Relaxed surfaces of Y2MoO6 (C2/c)

Miller indices refer to the conventional cell with roughly a = 16.4 Å, b = 11.0 Å, c = 5.4 Å, beta = 108.5°. A slab's termination, or an adsorbate's site, needn't be the most stable one. Unless it was free, the lattice is the bulk crystal's, which may come from another functional.

A (221) slab with H added as an adsorbate (1 H, 12 Mo, 72 O and 24 Y atoms, net moment 1 μB), relaxed in r2SCAN with the first 34 atoms held:
109
Lattice="9.8754 0 0 3.3572 15.002 0 0 0 25.2405" pbc="T T F"
O 9.581 4.012 6.523
O 8.693 13.754 6.459
O 1.626 6.447 7.297
O 6.895 1.467 7.418
O 0.649 1.667 7.546
O 7.019 4.215 7.481
O 4.43 3.056 7.731
O 11.818 9.317 7.716
O 5.843 10.758 7.696
O 3.031 13.371 7.653
O 6.455 14.369 7.676
O 9.221 8.065 7.848
Mo 9.955 3.58 8.107
Mo 8.4 13.954 8.12
Y 8.828 0.357 8.175
Mo 6.176 2.865 8.205
Y 2.699 1.427 8.271
Mo 10.983 7.809 8.257
Y 5.077 12.716 8.309
Y 7.731 10.02 8.421
O 1.877 3.736 8.467
Y 3.445 5.309 8.515
Y 11.546 11.878 8.454
Y 7.378 6.302 8.572
Y 4.387 9.253 8.57
O 10.232 13.773 8.591
O 6.44 8.297 8.767
O 7.84 12.4 8.916
O 4.821 0.61 9.057
O 8.779 2.495 9.12
O 9.317 5.078 9.068
O 3.224 7.4 9.078
O 5.466 5.367 9.182
O 3.514 11.168 9.152
O 9.966 10.4 9.375
O 4.566 14.932 9.613
O 6.278 2.743 10.034
O 10.724 7.449 10.059
O 8.498 0.061 10.447
O 2.886 2.113 10.509
O 7.691 10.165 10.571
O 5.381 12.624 10.555
O 7.457 6.568 10.699
O 11.556 12.431 10.716
O 3.152 4.984 10.772
O 4.503 9.251 10.786
Mo 9.862 9.877 11.134
O 9.053 13.862 11.099
Y 4.956 1.185 11.258
Y 8.514 2.253 11.344
O 10.593 3.726 11.298
Mo 4.833 14.531 11.331
Y 5.802 5.004 11.351
Y 9.393 5.88 11.408
Y 2.901 7.681 11.351
Y 6.509 8.463 11.385
Y 3.725 11.204 11.395
Y 7.41 12.221 11.397
Mo 10.81 13.91 11.408
O 11.691 9.732 11.488
Mo 2.47 3.502 11.557
O 6.565 14.649 11.744
O 7.827 4.242 11.959
O 9.199 8.385 12.028
O 0.749 1.013 12.085
O 4.842 6.895 12.051
O 6.9 0.89 12.2
O 4.611 3.243 12.175
O 9.392 11.303 12.238
O 3.817 13.393 12.364
O 1.594 6.024 12.713
O 6.1 10.765 12.72
O 11.046 13.574 13.158
O 2.389 3.065 13.339
O 8.744 2.314 13.572
O 6.828 8.143 13.59
O 9.09 6.054 13.682
O 3.01 8.341 13.717
O 3.639 10.917 13.689
O 7.702 12.994 13.704
O 4.582 0.958 14.031
O 5.86 5.166 13.987
Y 7.906 4.237 14.167
Y 4.95 7.166 14.172
Y 8.882 8.158 14.202
Y 0.711 1.695 14.29
Y 4.59 3.442 14.338
O 10.479 9.705 14.348
O 5.399 14.787 14.341
Y 7.251 0.781 14.414
Y 9.706 11.902 14.397
Mo 1.337 5.622 14.49
Mo 6.132 10.583 14.536
Y 3.453 13.114 14.585
Mo 7.139 14.458 14.647
Mo 2.419 9.844 14.67
O 3.086 5.339 14.925
O 10.359 4.098 15.013
O 7.883 10.431 14.992
O 9.287 0.13 15.08
O 6.481 2.719 15.085
O 11.725 11.76 15.194
O 5.289 9.262 15.315
O 5.505 12.074 15.255
O 9.584 13.971 15.43
O 10.708 6.981 15.453
O 2.77 9.425 16.262
H 9.284 14.034 16.343
O 7.186 14.404 16.351

A (221) slab with H added as an adsorbate (1 H, 12 Mo, 72 O and 24 Y atoms, net moment 1 μB), relaxed in r2SCAN with the first 34 atoms held:
109
Lattice="9.8754 0 0 3.3572 15.002 0 0 0 25.2405" pbc="T T F"
O 9.581 4.012 6.523
O 8.693 13.754 6.459
O 1.626 6.447 7.297
O 6.895 1.467 7.418
O 0.649 1.667 7.546
O 7.019 4.215 7.481
O 4.43 3.056 7.731
O 11.818 9.317 7.716
O 5.843 10.758 7.696
O 3.031 13.371 7.653
O 6.455 14.369 7.676
O 9.221 8.065 7.848
Mo 9.955 3.58 8.107
Mo 8.4 13.954 8.12
Y 8.828 0.357 8.175
Mo 6.176 2.865 8.205
Y 2.699 1.427 8.271
Mo 10.983 7.809 8.257
Y 5.077 12.716 8.309
Y 7.731 10.02 8.421
O 1.877 3.736 8.467
Y 3.445 5.309 8.515
Y 11.546 11.878 8.454
Y 7.378 6.302 8.572
Y 4.387 9.253 8.57
O 10.232 13.773 8.591
O 6.44 8.297 8.767
O 7.84 12.4 8.916
O 4.821 0.61 9.057
O 8.779 2.495 9.12
O 9.317 5.078 9.068
O 3.224 7.4 9.078
O 5.466 5.367 9.182
O 3.514 11.168 9.152
O 9.96 10.389 9.375
O 4.581 14.894 9.606
O 6.273 2.752 10.032
O 10.709 7.475 10.067
O 8.517 0.069 10.426
O 2.894 2.128 10.512
O 7.681 10.157 10.575
O 5.389 12.578 10.559
O 7.452 6.568 10.712
O 11.555 12.417 10.678
O 3.134 5.017 10.777
O 4.502 9.244 10.787
Mo 9.845 9.854 11.126
O 9.067 13.863 11.111
Y 4.965 1.194 11.286
O 10.6 3.732 11.275
Mo 4.873 14.477 11.316
Y 8.572 2.228 11.368
Y 5.827 4.988 11.352
Y 9.388 5.874 11.416
Y 2.908 7.671 11.352
Y 6.496 8.466 11.379
Y 3.667 11.202 11.362
Y 7.423 12.236 11.428
Mo 10.829 13.912 11.373
O 11.682 9.701 11.495
Mo 2.471 3.517 11.551
O 6.613 14.609 11.645
O 7.853 4.213 11.969
O 0.793 0.979 12.051
O 4.87 6.893 12.078
O 9.14 8.384 12.059
O 6.929 0.893 12.201
O 4.606 3.274 12.16
O 9.402 11.294 12.226
O 3.811 13.351 12.324
O 1.563 6.059 12.712
O 6.132 10.701 12.751
O 11.11 13.561 13.092
O 2.368 3.116 13.332
O 8.863 2.27 13.599
O 3.617 10.874 13.617
O 9.041 6.07 13.687
O 3.011 8.347 13.747
O 6.728 8.345 13.72
O 7.54 12.83 13.706
O 4.422 1.053 13.917
O 5.899 5.146 13.998
Y 0.838 1.492 14.249
Y 7.957 4.175 14.177
Y 4.877 7.062 14.211
Y 8.916 8.151 14.226
O 5.466 14.568 14.247
Y 4.61 3.395 14.323
Y 9.689 12.026 14.349
Y 7.309 0.716 14.416
O 10.477 9.706 14.363
Mo 1.356 5.659 14.495
Mo 6.282 10.325 14.493
Mo 2.4 9.893 14.645
Y 3.634 13.063 14.554
Mo 7.342 14.443 14.679
O 3.125 5.406 14.905
O 6.506 2.666 15.034
O 10.386 4.176 15.038
O 7.985 10.354 15.015
O 9.275 14.085 15.05
O 9.341 0.017 15.056
O 11.746 11.786 15.122
O 5.467 11.616 15.342
O 10.703 7.025 15.446
O 5.348 8.97 15.607
H 4.603 9.33 16.14
O 2.896 9.527 16.244
O 7.037 14.514 16.35

A (221) slab with H added as an adsorbate (1 H, 12 Mo, 72 O and 24 Y atoms, net moment 1 μB), relaxed in r2SCAN with the first 34 atoms held:
109
Lattice="9.8754 0 0 3.3572 15.002 0 0 0 25.2405" pbc="T T F"
O 9.581 4.012 6.523
O 8.693 13.754 6.459
O 1.626 6.447 7.297
O 6.895 1.467 7.418
O 0.649 1.667 7.546
O 7.019 4.215 7.481
O 4.43 3.056 7.731
O 11.818 9.317 7.716
O 5.843 10.758 7.696
O 3.031 13.371 7.653
O 6.455 14.369 7.676
O 9.221 8.065 7.848
Mo 9.955 3.58 8.107
Mo 8.4 13.954 8.12
Y 8.828 0.357 8.175
Mo 6.176 2.865 8.205
Y 2.699 1.427 8.271
Mo 10.983 7.809 8.257
Y 5.077 12.716 8.309
Y 7.731 10.02 8.421
O 1.877 3.736 8.467
Y 3.445 5.309 8.515
Y 11.546 11.878 8.454
Y 7.378 6.302 8.572
Y 4.387 9.253 8.57
O 10.232 13.773 8.591
O 6.44 8.297 8.767
O 7.84 12.4 8.916
O 4.821 0.61 9.057
O 8.779 2.495 9.12
O 9.317 5.078 9.068
O 3.224 7.4 9.078
O 5.466 5.367 9.182
O 3.514 11.168 9.152
O 9.962 10.375 9.408
O 4.566 14.911 9.604
O 6.272 2.757 10.031
O 10.731 7.42 10.05
O 8.516 0.061 10.44
O 2.904 2.135 10.489
O 5.389 12.599 10.546
O 7.712 10.167 10.592
O 3.112 5.043 10.733
O 7.474 6.553 10.704
O 11.552 12.424 10.718
O 4.487 9.235 10.78
Mo 9.859 9.922 11.18
O 9.069 13.84 11.153
Y 4.927 1.214 11.253
O 10.543 3.72 11.319
Y 5.819 4.99 11.345
Y 2.911 7.624 11.332
Mo 4.851 14.535 11.321
Y 8.561 2.237 11.354
Y 9.414 5.818 11.392
Y 6.504 8.45 11.38
Y 3.746 11.205 11.373
Y 7.378 12.238 11.438
Mo 10.832 13.925 11.415
O 11.644 9.723 11.485
Mo 2.471 3.545 11.553
O 6.589 14.631 11.672
O 7.827 4.196 11.988
O 4.847 6.884 12.048
O 9.206 8.418 12.006
O 0.764 1.025 12.063
O 6.886 0.902 12.173
O 4.596 3.282 12.163
O 9.414 11.327 12.255
O 3.844 13.38 12.343
O 1.597 6.025 12.713
O 6.051 10.708 12.723
O 11.166 13.634 13.152
O 2.367 3.081 13.356
O 8.763 2.189 13.637
O 6.851 8.109 13.57
O 3.551 10.941 13.632
O 9.099 6.029 13.673
O 2.996 8.361 13.713
O 7.452 12.861 13.71
O 4.505 1.033 13.968
O 5.879 5.168 14
Y 0.827 1.705 14.222
Y 7.919 4.185 14.176
Y 4.958 7.154 14.168
Y 8.882 8.132 14.204
Y 4.554 3.46 14.323
O 10.444 9.714 14.339
O 5.393 14.773 14.311
Y 7.045 0.779 14.378
Mo 1.324 5.613 14.487
Mo 6.145 10.573 14.542
Y 9.631 12.012 14.45
Y 3.514 13.013 14.521
Mo 2.368 9.85 14.651
Mo 7.239 14.45 14.694
O 3.076 5.353 14.92
O 10.351 4.084 15.014
O 7.885 10.409 15.022
O 6.445 2.724 15.082
O 9.228 14.052 15.088
O 11.686 11.811 15.189
O 5.297 9.23 15.278
O 5.404 11.98 15.321
O 9.203 0.094 15.388
O 10.695 6.972 15.452
O 2.74 9.463 16.246
H 9.144 0.033 16.347
O 7.01 14.475 16.374

A (221) slab with H added as an adsorbate (1 H, 12 Mo, 72 O and 24 Y atoms, net moment 1 μB), relaxed in r2SCAN with the first 34 atoms held:
109
Lattice="9.8754 0 0 3.3572 15.002 0 0 0 25.2405" pbc="T T F"
O 9.581 4.012 6.523
O 8.693 13.754 6.459
O 1.626 6.447 7.297
O 6.895 1.467 7.418
O 0.649 1.667 7.546
O 7.019 4.215 7.481
O 4.43 3.056 7.731
O 11.818 9.317 7.716
O 5.843 10.758 7.696
O 3.031 13.371 7.653
O 6.455 14.369 7.676
O 9.221 8.065 7.848
Mo 9.955 3.58 8.107
Mo 8.4 13.954 8.12
Y 8.828 0.357 8.175
Mo 6.176 2.865 8.205
Y 2.699 1.427 8.271
Mo 10.983 7.809 8.257
Y 5.077 12.716 8.309
Y 7.731 10.02 8.421
O 1.877 3.736 8.467
Y 3.445 5.309 8.515
Y 11.546 11.878 8.454
Y 7.378 6.302 8.572
Y 4.387 9.253 8.57
O 10.232 13.773 8.591
O 6.44 8.297 8.767
O 7.84 12.4 8.916
O 4.821 0.61 9.057
O 8.779 2.495 9.12
O 9.317 5.078 9.068
O 3.224 7.4 9.078
O 5.466 5.367 9.182
O 3.514 11.168 9.152
O 9.974 10.411 9.362
O 4.6 14.946 9.651
O 6.264 2.763 10.029
O 10.706 7.5 10.066
O 8.573 0.038 10.467
O 2.909 2.091 10.493
O 7.695 10.129 10.554
O 5.378 12.61 10.563
O 7.45 6.544 10.706
O 3.137 5.024 10.751
O 4.504 9.24 10.785
O 11.563 12.45 10.78
Mo 9.885 9.807 11.1
O 9.091 13.892 11.085
O 10.6 3.719 11.21
Y 5.004 1.223 11.258
Y 2.909 7.648 11.344
Y 7.436 12.177 11.328
Y 8.669 2.247 11.38
Y 5.815 4.971 11.361
Y 9.388 5.866 11.415
Y 6.501 8.443 11.386
Y 3.729 11.19 11.401
Mo 4.847 14.51 11.365
Mo 2.481 3.51 11.499
O 11.716 9.707 11.493
Mo 10.827 13.941 11.453
O 6.572 14.603 11.811
O 7.849 4.189 11.973
O 9.18 8.358 12.028
O 4.851 6.87 12.061
O 7.019 0.929 12.167
O 0.86 0.978 12.201
O 4.564 3.256 12.163
O 9.413 11.246 12.201
O 3.823 13.379 12.422
O 1.542 6.075 12.679
O 6.105 10.733 12.708
O 10.903 13.633 13.248
O 2.325 3.174 13.259
O 7.825 12.954 13.526
O 6.8 8.197 13.604
O 4.738 0.874 13.66
O 8.884 2.312 13.657
O 9.035 6.056 13.671
O 3.011 8.313 13.742
O 3.652 10.896 13.712
O 5.859 5.125 14.027
Y 7.904 4.218 14.182
Y 4.945 7.093 14.191
Y 8.875 8.14 14.2
O 10.499 9.689 14.311
Y 9.713 11.77 14.321
Y 7.429 0.849 14.362
Y 4.501 3.357 14.405
Mo 7.343 14.441 14.412
Y 0.947 1.708 14.493
Mo 1.335 5.673 14.475
Mo 6.161 10.449 14.516
Y 3.55 13.073 14.65
O 5.575 14.651 14.621
Mo 2.443 9.815 14.655
O 3.089 5.446 14.871
O 6.476 2.644 15.047
O 10.364 4.185 15.032
O 7.924 10.361 14.973
O 9.387 0.091 15.12
O 11.689 11.81 15.157
O 5.586 11.952 15.247
O 5.27 9.185 15.349
O 10.679 7.038 15.427
O 2.906 2.247 15.679
O 8.286 14.224 15.844
O 2.759 9.48 16.273
H 3.076 1.946 16.575

A (221) slab with H added as an adsorbate (1 H, 12 Mo, 72 O and 24 Y atoms, net moment 1 μB), relaxed in r2SCAN with the first 34 atoms held:
109
Lattice="9.8754 0 0 3.3572 15.002 0 0 0 25.2405" pbc="T T F"
O 9.581 4.012 6.523
O 8.693 13.754 6.459
O 1.626 6.447 7.297
O 6.895 1.467 7.418
O 0.649 1.667 7.546
O 7.019 4.215 7.481
O 4.43 3.056 7.731
O 11.818 9.317 7.716
O 5.843 10.758 7.696
O 3.031 13.371 7.653
O 6.455 14.369 7.676
O 9.221 8.065 7.848
Mo 9.955 3.58 8.107
Mo 8.4 13.954 8.12
Y 8.828 0.357 8.175
Mo 6.176 2.865 8.205
Y 2.699 1.427 8.271
Mo 10.983 7.809 8.257
Y 5.077 12.716 8.309
Y 7.731 10.02 8.421
O 1.877 3.736 8.467
Y 3.445 5.309 8.515
Y 11.546 11.878 8.454
Y 7.378 6.302 8.572
Y 4.387 9.253 8.57
O 10.232 13.773 8.591
O 6.44 8.297 8.767
O 7.84 12.4 8.916
O 4.821 0.61 9.057
O 8.779 2.495 9.12
O 9.317 5.078 9.068
O 3.224 7.4 9.078
O 5.466 5.367 9.182
O 3.514 11.168 9.152
O 9.963 10.398 9.38
O 4.562 14.92 9.614
O 6.281 2.747 10.036
O 10.727 7.421 10.048
O 8.496 0.05 10.448
O 2.892 2.134 10.508
O 5.367 12.598 10.55
O 7.673 10.174 10.594
O 7.468 6.572 10.697
O 11.535 12.406 10.712
O 3.123 5.033 10.751
O 4.488 9.238 10.782
Mo 9.858 9.903 11.144
O 9.08 13.849 11.157
Y 4.963 1.199 11.289
O 10.595 3.738 11.262
Y 5.835 4.997 11.345
Y 2.904 7.638 11.306
Mo 4.849 14.53 11.33
Y 8.544 2.239 11.358
Y 9.401 5.878 11.41
Y 6.503 8.456 11.371
Y 3.697 11.203 11.372
Y 7.371 12.239 11.433
Mo 10.839 13.9 11.434
Mo 2.469 3.533 11.532
O 11.692 9.685 11.507
O 6.6 14.621 11.628
O 0.769 1.033 12.048
O 7.854 4.234 11.963
O 9.228 8.396 12.039
O 4.591 3.301 12.138
O 4.851 6.886 12.05
O 6.924 0.882 12.227
O 9.362 11.319 12.262
O 3.787 13.39 12.31
O 1.592 6.028 12.696
O 5.905 10.753 12.756
O 11.134 13.541 13.175
O 2.365 3.147 13.316
O 8.817 2.311 13.581
O 6.865 8.125 13.572
O 9.098 6.069 13.694
O 3.233 11.07 13.689
O 7.434 12.843 13.723
O 4.383 1.099 13.82
O 3.013 8.243 13.754
O 5.904 5.15 13.972
Y 7.947 4.215 14.171
Y 5.019 7.12 14.16
Y 8.898 8.182 14.193
O 5.388 14.674 14.176
Y 0.8 1.64 14.265
Y 4.585 3.44 14.309
Y 7.269 0.768 14.443
O 10.483 9.829 14.387
Y 9.54 12.083 14.371
Mo 1.361 5.656 14.482
Mo 2.402 9.729 14.584
Mo 6.132 10.626 14.552
Y 3.519 13.243 14.562
Mo 7.249 14.539 14.631
O 3.115 5.376 14.905
O 6.474 2.7 15.046
O 10.388 4.158 15.039
O 7.879 10.425 15.022
O 9.16 14.154 15.008
O 9.309 0.175 15.129
O 5.221 9.277 15.206
O 5.349 11.991 15.34
O 10.754 7.062 15.409
O 11.531 12.186 15.564
O 2.733 9.649 16.24
O 6.949 14.76 16.289
H 11.579 11.925 16.489

A (221) slab (12 Mo, 72 O and 24 Y atoms), relaxed in r2SCAN with the first 34 atoms held:
108
Lattice="9.8754 0 0 3.3572 15.002 0 0 0 25.2405" pbc="T T F"
O 9.581 4.012 6.523
O 8.693 13.754 6.459
O 1.626 6.447 7.297
O 6.895 1.467 7.418
O 0.649 1.667 7.546
O 7.019 4.215 7.481
O 4.43 3.056 7.731
O 11.818 9.317 7.716
O 5.843 10.758 7.696
O 3.031 13.371 7.653
O 6.455 14.369 7.676
O 9.221 8.065 7.848
Mo 9.955 3.58 8.107
Mo 8.4 13.954 8.12
Y 8.828 0.357 8.175
Mo 6.176 2.865 8.205
Y 2.699 1.427 8.271
Mo 10.983 7.809 8.257
Y 5.077 12.716 8.309
Y 7.731 10.02 8.421
O 1.877 3.736 8.467
Y 3.445 5.309 8.515
Y 11.546 11.878 8.454
Y 7.378 6.302 8.572
Y 4.387 9.253 8.57
O 10.232 13.773 8.591
O 6.44 8.297 8.767
O 7.84 12.4 8.916
O 4.821 0.61 9.057
O 8.779 2.495 9.12
O 9.317 5.078 9.068
O 3.224 7.4 9.078
O 5.466 5.367 9.182
O 3.514 11.168 9.152
O 9.952 10.349 9.418
O 4.564 14.914 9.618
O 6.277 2.749 10.033
O 10.736 7.413 10.047
O 8.514 0.059 10.433
O 2.887 2.133 10.507
O 5.391 12.588 10.542
O 7.732 10.166 10.597
O 7.474 6.579 10.699
O 11.55 12.408 10.695
O 3.12 5.031 10.762
O 4.47 9.24 10.78
O 9.075 13.843 11.121
Mo 9.846 9.942 11.194
Y 4.962 1.205 11.293
O 10.597 3.743 11.269
Y 2.912 7.621 11.345
Mo 4.846 14.56 11.342
Y 8.547 2.238 11.36
Y 5.832 5.005 11.354
Y 9.406 5.847 11.393
Y 6.486 8.463 11.386
Y 3.772 11.23 11.377
Y 7.357 12.264 11.444
Mo 10.831 13.911 11.397
Mo 2.472 3.526 11.544
O 11.596 9.726 11.47
O 6.604 14.626 11.61
O 0.769 1.061 12.042
O 7.847 4.228 11.958
O 4.844 6.889 12.039
O 9.197 8.438 11.978
O 4.586 3.302 12.14
O 6.929 0.879 12.196
O 9.431 11.336 12.23
O 3.801 13.41 12.301
O 1.58 6.06 12.692
O 6.041 10.719 12.703
O 11.113 13.557 13.123
O 2.366 3.12 13.321
O 8.805 2.301 13.586
O 6.851 8.1 13.558
O 3.541 10.972 13.618
O 9.092 6.069 13.662
O 3.001 8.391 13.673
O 7.496 12.858 13.678
O 4.478 1.068 13.808
O 5.877 5.17 13.971
O 5.444 14.695 14.135
Y 7.931 4.216 14.168
Y 4.939 7.166 14.167
Y 8.872 8.159 14.224
Y 0.774 1.59 14.282
Y 4.587 3.448 14.315
O 10.44 9.732 14.271
Y 7.243 0.752 14.428
Mo 1.335 5.661 14.482
Mo 6.142 10.607 14.531
Y 9.618 12.041 14.464
Mo 2.363 9.888 14.632
Y 3.488 13.111 14.56
Mo 7.275 14.52 14.61
O 3.097 5.406 14.888
O 6.473 2.708 15.04
O 10.377 4.153 15.021
O 7.887 10.414 15.006
O 9.29 0.098 15.085
O 9.218 14.103 15.06
O 11.669 11.8 15.191
O 5.299 9.256 15.256
O 5.423 12.006 15.319
O 10.69 7.022 15.443
O 2.737 9.457 16.216
O 6.978 14.736 16.269
